Relaxed crystal structures

Cs2HgGeTe4 (I-42m), relaxed in HSEsol:
{"group": "I-42m", "cell": {"a": 9.007, "c": 7.375}, "sites": [["Cs", "4c", 0, 0.5, 0], ["Hg", "2a", 0, 0, 0], ["Ge", "2b", 0, 0, 0.5], ["Te", "8i", 0.1569, 0.1569, 0.2759]]}

CsTaTe3 (P63/mmc), relaxed in HSEsol:
{"group": "P6_3/mmc", "cell": {"a": 8.182, "c": 6.227}, "sites": [["Cs", "2d", "1/3", "2/3", 0.75], ["Ta", "2a", 0, 0, 0], ["Te", "6h", 0.1611, 0.3222, 0.25]]}

CsLaCdTe3 (Cmcm), relaxed in HSEsol:
{"group": "Cmcm", "cell": {"a": 4.619, "b": 16.813, "c": 12.114}, "sites": [["Cs", "4c", 0, 0.7483, 0.25], ["La", "4a", 0, 0, 0], ["Cd", "4c", 0, 0.4642, 0.25], ["Te", "8f", 0, 0.3741, 0.0572], ["Te", "4c", 0, 0.0664, 0.25]]}

CsGaGe2Te6 (P1), relaxed in HSEsol:
{"group": "P1", "cell": {"a": 7.204, "b": 7.13, "c": 7.216, "alpha": 99.15, "beta": 101.03, "gamma": 101.14}, "sites": [["Cs", "1a", 0, 0, 0], ["Ga", "1a", 0.8107, 0.5373, 0.3991], ["Ge", "1a", 0.3998, 0.8002, 0.5437], ["Ge", "1a", 0.554, 0.3805, 0.8173], ["Te", "1a", 0.5766, 0.253, 0.1323], ["Te", "1a", 0.1288, 0.577, 0.2703], ["Te", "1a", 0.2717, 0.1167, 0.5817], ["Te", "1a", 0.438, 0.7018, 0.8753], ["Te", "1a", 0.8859, 0.4363, 0.7324], ["Te", "1a", 0.7211, 0.8737, 0.4387]]}

CsInSn2Te6 (P1), relaxed in HSEsol:
{"group": "P1", "cell": {"a": 7.444, "b": 7.387, "c": 7.472, "alpha": 99.08, "beta": 100.67, "gamma": 100.9}, "sites": [["Cs", "1a", 0, 0, 0], ["In", "1a", 0.8217, 0.5374, 0.4016], ["Sn", "1a", 0.4053, 0.8092, 0.5432], ["Sn", "1a", 0.5559, 0.385, 0.8263], ["Te", "1a", 0.5741, 0.2424, 0.1428], ["Te", "1a", 0.1426, 0.5753, 0.2568], ["Te", "1a", 0.2632, 0.1289, 0.5785], ["Te", "1a", 0.444, 0.7199, 0.89], ["Te", "1a", 0.903, 0.4435, 0.7491], ["Te", "1a", 0.7432, 0.8913, 0.4494]]}

CsAu3Te2 (P-3m1), relaxed in HSEsol:
{"group": "P-3m1", "cell": {"a": 6.568, "c": 5.52}, "sites": [["Cs", "1b", 0, 0, 0.5], ["Au", "3e", 0.5, 0, 0], ["Te", "2d", "1/3", "2/3", 0.3191]]}

CsTlSn2Te6 (P1), relaxed in HSEsol:
{"group": "P1", "cell": {"a": 7.474, "b": 7.373, "c": 7.495, "alpha": 98.74, "beta": 100.69, "gamma": 101.2}, "sites": [["Cs", "1a", 0, 0, 0], ["Tl", "1a", 0.8248, 0.5368, 0.3983], ["Sn", "1a", 0.4094, 0.8084, 0.5394], ["Sn", "1a", 0.5579, 0.3817, 0.8242], ["Te", "1a", 0.5735, 0.2344, 0.1378], ["Te", "1a", 0.1511, 0.5765, 0.25], ["Te", "1a", 0.2669, 0.1272, 0.5747], ["Te", "1a", 0.4396, 0.7133, 0.8835], ["Te", "1a", 0.9069, 0.4456, 0.7551], ["Te", "1a", 0.7503, 0.8999, 0.4561]]}

CsScSn2Te6 (P1), relaxed in HSEsol:
{"group": "P1", "cell": {"a": 7.409, "b": 7.363, "c": 7.545, "alpha": 98.33, "beta": 101.13, "gamma": 100.89}, "sites": [["Cs", "1a", 0, 0, 0], ["Sc", "1a", 0.8102, 0.5271, 0.4075], ["Sn", "1a", 0.3973, 0.8102, 0.5524], ["Sn", "1a", 0.5489, 0.3839, 0.8297], ["Te", "1a", 0.5674, 0.2358, 0.1421], ["Te", "1a", 0.1319, 0.5757, 0.2694], ["Te", "1a", 0.255, 0.1312, 0.5804], ["Te", "1a", 0.4475, 0.7235, 0.8988], ["Te", "1a", 0.898, 0.4366, 0.7537], ["Te", "1a", 0.7305, 0.881, 0.4462]]}

CsAlSn2Te6 (P1), relaxed in HSEsol:
{"group": "P1", "cell": {"a": 7.349, "b": 7.382, "c": 7.347, "alpha": 100.53, "beta": 100.22, "gamma": 100.15}, "sites": [["Cs", "1a", 0, 0, 0], ["Al", "1a", 0.8129, 0.5416, 0.3989], ["Sn", "1a", 0.3938, 0.8092, 0.5428], ["Sn", "1a", 0.5511, 0.3949, 0.824], ["Te", "1a", 0.5809, 0.2618, 0.149], ["Te", "1a", 0.1186, 0.568, 0.2618], ["Te", "1a", 0.2526, 0.1335, 0.5787], ["Te", "1a", 0.4493, 0.7378, 0.9003], ["Te", "1a", 0.8911, 0.4407, 0.7204], ["Te", "1a", 0.7315, 0.8726, 0.4344]]}

CsInSn2Te6 (P-31m), relaxed in HSEsol:
{"group": "P-31m", "cell": {"a": 7.149, "c": 9.39}, "sites": [["Cs", "1b", 0, 0, 0.5], ["In", "1a", 0, 0, 0], ["Sn", "2c", "1/3", "2/3", 0], ["Te", "6k", 0.3405, 0, 0.1796]]}

CsInSn2Te6 (P1), relaxed in HSEsol:
{"group": "P1", "cell": {"a": 7.81, "b": 7.873, "c": 7.527, "alpha": 81.11, "beta": 98.25, "gamma": 118.09}, "sites": [["Cs", "1a", 0, 0, 0], ["In", "1a", 0.9879, 0.4998, 0.6115], ["Sn", "1a", 0.5342, 1.0551, 0.5973], ["Sn", "1a", 0.6564, 0.3427, 1.088], ["Te", "1a", 0.5862, 0.441, 0.4978], ["Te", "1a", 0.2517, 0.7888, 0.3838], ["Te", "1a", 0.4861, 0.5147, 0.8007], ["Te", "1a", 0.4861, 0.9745, -0.0439], ["Te", "1a", 1.0342, 0.5125, 0.9765], ["Te", "1a", 0.8945, 1.1385, 0.5006]]}
